Relaxed surfaces of V3OsBe8 (P3m1)

Miller indices refer to the conventional cell with roughly a = 4.3 Å, c = 7.1 Å. A slab's termination, or an adsorbate's site, needn't be the most stable one. Unless it was free, the lattice is the bulk crystal's, which may come from another functional.

A (0001) slab (16 Be, 2 Os and 6 V atoms), relaxed in r2SCAN with the first 8 atoms held:
24
Lattice="4.3159 0 0 -2.1579 3.7376 0 0 0 27.3659" pbc="T T F"
V 0 0 12.097
Be 2.158 1.246 12.564
V 0 2.492 13.039
Be 1.057 0.61 14.327
Be 3.259 0.61 14.327
Be 2.158 2.518 14.327
Os 0 2.492 15.646
Be 2.158 1.246 16.102
Be 1.099 0.634 7.447
Be 3.217 0.634 7.447
Be 2.158 2.469 7.447
Os 0 2.492 8.513
Be 2.158 1.246 9.123
V 0 0 9.497
Be -1.051 1.885 10.803
Be 1.051 1.885 10.803
Be 0 3.705 10.803
V 0 0 16.549
Be -1.05 1.885 17.865
Be 1.05 1.885 17.865
Be 0 3.704 17.865
V 0 0 19.074
Be 2.158 1.246 19.675
V 0 2.492 19.993

A (0001) slab (16 Be, 2 Os and 6 V atoms), relaxed in r2SCAN with the first 8 atoms held:
24
Lattice="4.3159 0 0 -2.1579 3.7376 0 0 0 27.3333" pbc="T T F"
Os 0 2.492 12.113
Be 2.158 1.246 12.568
V 0 0 13.006
Be -1.056 1.882 14.327
Be 1.056 1.882 14.327
Be 0 3.711 14.327
V 0 0 15.61
Be 2.158 1.246 16.077
Be 2.158 0.006 7.38
Be 1.084 1.866 7.38
Be 3.232 1.866 7.38
V 0 0 8.532
Be 2.158 1.246 9.053
V 0 2.492 9.446
Be 1.055 0.609 10.793
Be 3.261 0.609 10.793
Be 2.158 2.52 10.793
V 0 2.492 16.536
Be 1.044 0.603 17.831
Be 3.271 0.603 17.831
Be 2.158 2.532 17.831
Os 0 2.492 19.148
Be 2.158 1.246 19.63
V 0 0 19.927

A (10-11) slab (32 Be, 4 Os and 12 V atoms), relaxed in r2SCAN with the first 17 atoms held:
48
Lattice="4.3159 0 0 2.1579 7.9767 0 0 0 27.2636" pbc="T T F"
Be 2.158 1.946 11.162
Be 4.316 7.77 11.46
Os 4.316 3.1 11.804
Be 4.316 5.627 11.764
V 2.158 6.774 12.342
Be 1.057 1.053 12.848
Be 3.259 1.053 12.848
Be 2.158 2.919 13.118
Be 3.26 4.77 13.38
Be 5.372 4.77 13.38
V 4.316 7.022 13.884
V 4.316 2.722 14.424
Be 4.316 0.195 14.464
Be 2.158 6.018 14.762
Os 2.158 1.349 15.105
Be 2.158 3.876 15.065
V 4.316 5.022 15.644
V 2.158 2.565 7.437
Be 4.316 3.746 7.851
V 4.316 6.163 7.91
Be 4.316 1.54 8.123
Be 2.158 7.356 8.382
Os 2.158 4.814 8.546
V 2.158 0.587 9.022
Be 1.1 2.787 9.567
Be 3.216 2.787 9.567
Be 4.316 4.684 9.839
Be 3.225 6.533 10.056
Be 5.406 6.533 10.056
V 4.316 0.784 10.585
V 2.158 4.47 11.125
Be 3.248 7.291 16.151
Be 5.383 7.291 16.151
Be 4.316 1.151 16.408
Be 1.095 3.019 16.679
Be 3.22 3.019 16.679
V 2.158 5.223 17.208
V 2.158 1.031 17.701
Be 4.316 6.421 17.7
Be 4.316 4.261 18.058
Be 4.316 2.146 18.347
Os 2.158 7.59 18.426
V 2.158 3.253 18.959
Be 3.202 5.608 19.313
Be 5.429 5.608 19.313
Be 4.316 7.389 19.516
Be 1.072 1.223 19.813
Be 3.244 1.223 19.813

A (10-10) slab (24 Be, 3 Os and 9 V atoms), relaxed in r2SCAN with the first 16 atoms held:
36
Lattice="4.3159 0 0 0 7.0468 0 0 0 25.1629" pbc="T T F"
Be 1.101 4.833 10.408
Be 3.214 4.833 10.408
Be 0 1.32 11.044
V 2.158 2.603 11.018
V 2.158 7.046 11.018
Be 2.158 4.833 12.238
V 0 3.545 12.264
Os 0 6.152 12.264
Be 1.056 1.32 12.873
Be 3.26 1.32 12.873
Be 2.158 3.07 13.509
Be 2.158 6.608 13.509
Be 1.057 4.833 14.145
Be 3.259 4.833 14.145
V 0 2.603 14.755
V 0 7.046 14.755
Be 2.158 1.266 7.329
V 0 2.463 7.337
V 0 0.099 7.416
Be 0 4.891 8.385
V 2.158 3.541 8.528
Os 2.158 6.177 8.595
Be 1.1 1.332 9.161
Be 3.216 1.332 9.161
Be 0 3.089 9.745
Be 0 6.606 9.786
Be 2.158 1.312 14.766
Be 0 4.808 15.934
V 2.158 3.503 16.032
Os 2.158 6.164 16.024
Be 1.102 1.297 16.527
Be 3.214 1.297 16.527
Be 0 3.067 17.148
Be 0 6.564 17.099
Be 1.082 4.845 17.702
Be 3.234 4.845 17.702

A (01-11) slab (32 Be, 4 Os and 12 V atoms), relaxed in r2SCAN with the first 18 atoms held:
48
Lattice="4.3159 0 0 -2.1579 7.9767 0 0 0 27.2068" pbc="T T F"
Be 2.158 5.631 11.344
Be 1.056 3.787 11.603
Be 3.26 3.787 11.603
Os 0 1.545 12.101
Be 2.158 0.367 12.697
V 0 5.802 12.664
Be 2.158 2.531 12.988
Be 2.158 4.681 13.288
V 2.158 7.218 13.323
V 0 3.502 13.884
Be 1.057 1.261 14.382
Be 3.259 1.261 14.382
Be 0 7.382 14.646
Be -1.102 5.538 14.905
Be 1.102 5.538 14.905
Os 2.158 3.296 15.403
Be 0 2.118 15.999
V 2.158 7.554 15.966
V 2.158 7.955 7.45
Be -1.095 5.807 7.855
Be 1.095 5.807 7.855
Be 0 3.885 8.126
Be 1.091 1.988 8.329
Be 3.224 1.988 8.329
Os 0 7.805 8.786
V 2.158 4.056 9.324
Be 2.158 6.595 9.427
Be 0 0.76 9.742
Be 0 2.921 9.99
V 0 5.411 9.997
V 2.158 1.78 10.591
Be -1.05 7.472 11.08
Be 1.05 7.472 11.08
Be 0 4.282 16.28
Be 0 6.457 16.599
V 2.158 0.979 16.676
V 2.158 5.24 17.187
Be 1.102 3.014 17.676
Be 3.214 3.014 17.676
Be 0 1.164 17.933
Be -1.068 7.284 18.239
Be 1.068 7.284 18.239
Os 0 4.997 18.596
V 2.158 1.414 19.281
Be 2.158 3.875 19.332
Be 2.158 5.99 19.486
Be 0 0.339 19.824
V 0 2.759 19.849

A (20-21) slab (48 Be, 6 Os and 18 V atoms), relaxed in r2SCAN with the first 26 atoms held:
72
Lattice="4.3159 0 0 2.1579 14.5808 0 0 0 24.9841" pbc="T T F"
Os 4.316 4.669 10.479
Be 2.158 1.37 10.893
V 2.158 12.664 11.31
Be 1.056 6.653 11.636
Be 3.26 6.653 11.636
V 4.316 8.961 11.617
Be 4.316 13.933 11.674
Be 2.158 4.79 11.8
Be 2.158 10.212 11.922
V 4.316 0.6 11.977
Be 1.057 2.912 11.959
Be 3.259 2.912 11.959
Os 4.316 11.481 12.285
Be 2.158 8.182 12.699
V 4.316 4.894 13.116
V 2.158 1.191 13.423
Be 3.26 13.464 13.442
Be 5.372 13.464 13.442
Be 2.158 6.164 13.48
Be 2.158 11.602 13.606
Be 4.316 2.442 13.728
V 4.316 7.411 13.784
Be 3.259 9.723 13.766
Be 5.372 9.723 13.766
Os 2.158 3.711 14.091
Be 4.316 0.412 14.506
Be 4.316 2.224 7.461
V 4.316 13.628 7.816
Be 4.316 0.219 8.033
Be 3.216 7.59 8.109
Be 5.416 7.59 8.109
V 2.158 9.984 8.114
Be 4.316 5.748 8.291
Be 4.316 11.296 8.3
V 2.158 1.513 8.403
Be 1.086 3.866 8.351
Be 3.23 3.866 8.351
Os 2.158 12.445 8.732
Be 4.316 9.211 9.027
V 2.158 5.823 9.476
V 4.316 2.112 9.776
Be 3.225 14.421 9.84
Be 5.406 14.421 9.84
Be 4.316 7.122 9.867
Be 4.316 12.596 10.03
Be 2.158 3.419 10.093
V 2.158 8.449 10.083
Be 3.219 10.693 10.165
Be 5.413 10.693 10.166
V 4.316 11.726 14.936
Be 1.1 5.683 15.243
Be 3.216 5.683 15.243
V 2.158 7.927 15.306
Be 2.158 12.993 15.267
Be 4.316 3.808 15.371
Be 4.316 9.227 15.498
Be 1.093 1.95 15.575
Be 3.223 1.95 15.575
V 4.316 14.258 15.637
Os 2.158 10.541 15.945
Be 4.316 7.167 16.358
V 2.158 3.944 16.693
V 4.316 0.267 17.005
Be 4.316 10.608 17.046
Be 3.213 12.512 16.958
Be 5.419 12.512 16.958
Be 4.316 5.129 17.132
V 2.158 6.382 17.331
Be 3.209 8.791 17.254
Be 5.423 8.791 17.253
Be 2.158 1.543 17.412
Os 4.316 2.774 17.464

A (11-22) slab (48 Be, 6 Os and 18 V atoms), relaxed in r2SCAN with the first 28 atoms held:
72
Lattice="7.4753 0 0 0 8.2634 0 0 0 24.9309" pbc="T T F"
Be 2.518 2.994 10.285
Be 3.711 7.135 10.29
Os 6.229 4.119 10.974
V 0 8.229 10.96
Be 4.984 0.364 11.204
Be 0.61 2.419 11.224
Be 4.348 2.442 11.186
Be 1.246 4.508 11.212
Be 1.882 6.583 11.191
Be 5.62 6.559 11.229
V 3.738 4.882 11.441
V 2.492 0.769 11.452
Be 6.255 1.867 12.125
Be 7.449 6.008 12.13
Os 2.492 2.992 12.814
V 3.738 7.102 12.801
Be 0.61 1.315 13.026
Be 5.62 5.456 13.031
Be 1.246 7.5 13.044
Be 4.348 1.292 13.064
Be 4.984 3.381 13.052
Be 1.882 5.432 13.07
V 0 3.755 13.281
V 6.229 7.905 13.293
Be 2.518 0.74 13.965
Be 3.711 4.88 13.97
V 0 5.975 14.641
Os 6.229 1.865 14.654
V 0.05 2.278 7.334
Be 1.948 0.599 7.544
Be 4.344 4.763 7.523
Os 6.225 6.361 7.529
Be 5.556 0.47 7.563
Be 4.942 2.553 7.587
Be 0.683 4.7 7.557
Be 1.236 6.757 7.55
V 2.429 2.962 7.812
V 3.736 7.098 7.847
Be 7.447 0.007 8.402
Be 6.26 4.127 8.4
V 3.711 1.097 9.123
Os 2.508 5.238 9.119
Be 0.603 3.576 9.343
Be 1.241 1.489 9.359
Be 4.339 3.548 9.373
Be 4.986 5.622 9.399
Be 1.877 7.671 9.387
Be 5.609 7.717 9.365
V 6.245 1.913 9.495
V 7.453 6.014 9.569
Be 0.592 0.163 14.896
Be 4.359 0.201 14.858
Be 1.226 2.249 14.874
Be 1.877 4.34 14.875
Be 5.629 4.291 14.915
Be 5.009 6.369 14.888
V 3.727 2.659 15.092
V 2.524 6.76 15.108
Be 7.45 3.73 15.832
Be 6.253 7.886 15.835
Os 2.485 0.764 16.381
V 3.775 4.892 16.468
Be 4.964 1.129 16.667
Be 1.861 3.143 16.737
Be 5.573 3.163 16.71
Be 1.283 5.295 16.675
Be 0.636 7.344 16.656
Be 4.342 7.326 16.717
V 0.059 1.458 16.886
V 6.184 5.586 16.891
Be 3.672 2.514 17.506
Be 2.483 6.91 17.5

A (11-20) slab (40 Be, 5 Os and 15 V atoms), relaxed in r2SCAN:
60
Lattice="7.0468 0 0 0 7.4753 0 0 0 25.3048" pbc="T T F"
Be 1.175 5.619 7.341
Be 4.918 6.696 7.371
Be 4.852 1.206 8.322
Be 1.291 3.761 8.319
V 2.653 7.423 8.345
Be 3.037 2.484 8.401
Be 6.577 2.546 8.353
V 3.5 5.003 8.378
V 7.036 7.441 8.408
Os 6.204 5.048 8.49
Be 1.297 1.862 9.394
Be 4.838 3.132 9.392
Be 1.346 5.606 9.423
Be 4.831 6.876 9.425
V 3.543 1.243 10.448
Be 1.329 0.034 10.489
Os 6.164 1.252 10.488
V 0.008 3.737 10.494
V 2.625 3.756 10.47
Be 4.833 4.961 10.502
Be 3.074 6.241 10.498
Be 6.605 6.227 10.524
Be 1.325 1.864 11.542
Be 4.83 3.121 11.549
Be 1.329 5.599 11.613
Be 4.836 6.881 11.611
V 0.007 0.013 12.652
V 2.612 0.012 12.652
Be 4.839 1.23 12.652
Be 3.076 2.496 12.652
Be 6.603 2.494 12.652
Be 1.322 3.765 12.652
V 3.549 4.982 12.652
Os 6.155 4.983 12.652
Be 1.329 5.599 13.692
Be 4.836 6.881 13.693
Be 1.325 1.864 13.763
Be 4.83 3.121 13.756
Be 1.329 0.034 14.816
Os 6.164 1.252 14.817
V 0.008 3.737 14.811
V 2.625 3.756 14.834
Be 4.833 4.961 14.802
Be 3.074 6.241 14.807
Be 6.605 6.227 14.781
V 3.543 1.243 14.857
Be 1.297 1.862 15.911
Be 4.838 3.132 15.912
Be 1.346 5.606 15.881
Be 4.831 6.876 15.88
Os 6.204 5.048 16.814
Be 3.037 2.484 16.904
V 3.5 5.003 16.927
V 7.036 7.441 16.897
Be 4.852 1.206 16.983
Be 6.577 2.546 16.952
Be 1.291 3.761 16.986
V 2.653 7.423 16.959
Be 4.918 6.696 17.934
Be 1.175 5.619 17.964
